Relaxed structures: Li3SrGaTe4

One point defect at a time was put into Li3SrGaTe4: Te vacancy; Ga-on-Te antisite. The perfect cell has 36 atoms. Its lattice was held, and the atoms relaxed.

Li3SrGaTe4 (P-43m), relaxed in PBE (GPAW):
{"group": "P-43m", "cell": {"a": 6.605}, "sites": [["Ga", "1b", 0.5, 0.5, 0.5], ["Li", "3d", 0, 0, 0.5], ["Sr", "1a", 0, 0, 0], ["Te", "4e", 0.2665, 0.2665, 0.7335]]}

A neutral Te vacancy in Li3SrGaTe4 (P-43m), 36-atom cell, relaxed in PBE (GPAW):
{"group": "R3m", "cell": {"a": 18.68, "c": 11.439}, "sites": [["Ga", "3a", 0, 0, 0.4593], ["Ga", "9b", 0.0048, 0.5024, 0.504], ["Li", "9b", 0.1038, 0.5519, 0.7761], ["Li", "9b", 0.1614, 0.0807, 0.8266], ["Li", "18c", 0.0857, 0.4157, 0.1802], ["Sr", "3a", 0, 0, 0.0747], ["Sr", "9b", 0.0071, 0.5035, 0.0171], ["Te", "9b", 0.0824, 0.1648, 0.9008], ["Te", "9b", 0.1653, 0.0827, 0.5807], ["Te", "9b", 0.1676, 0.3353, 0.6102], ["Te", "18c", 0.0923, 0.4139, 0.912]]}

A neutral Ga-on-Te antisite in Li3SrGaTe4 (P-43m), 36-atom cell, spin-polarized, relaxed in PBE (GPAW):
{"group": "R3m", "cell": {"a": 18.68, "c": 11.439}, "sites": [["Ga", "3a", 0, 0, 0.3056], ["Ga", "3a", 0, 0, 0.5228], ["Ga", "9b", 0.0019, 0.5009, 0.5019], ["Li", "9b", 0.1065, 0.2129, 0.1156], ["Li", "9b", 0.1677, 0.0839, 0.8355], ["Li", "18c", 0.0852, 0.4162, 0.1732], ["Sr", "3a", 0, 0, 0.0299], ["Sr", "9b", 0.0038, 0.5019, 0.0119], ["Te", "9b", 0.0845, 0.169, 0.8927], ["Te", "9b", 0.1611, 0.0805, 0.5863], ["Te", "9b", 0.1668, 0.3336, 0.6046], ["Te", "18c", 0.0934, 0.4175, 0.9095]]}
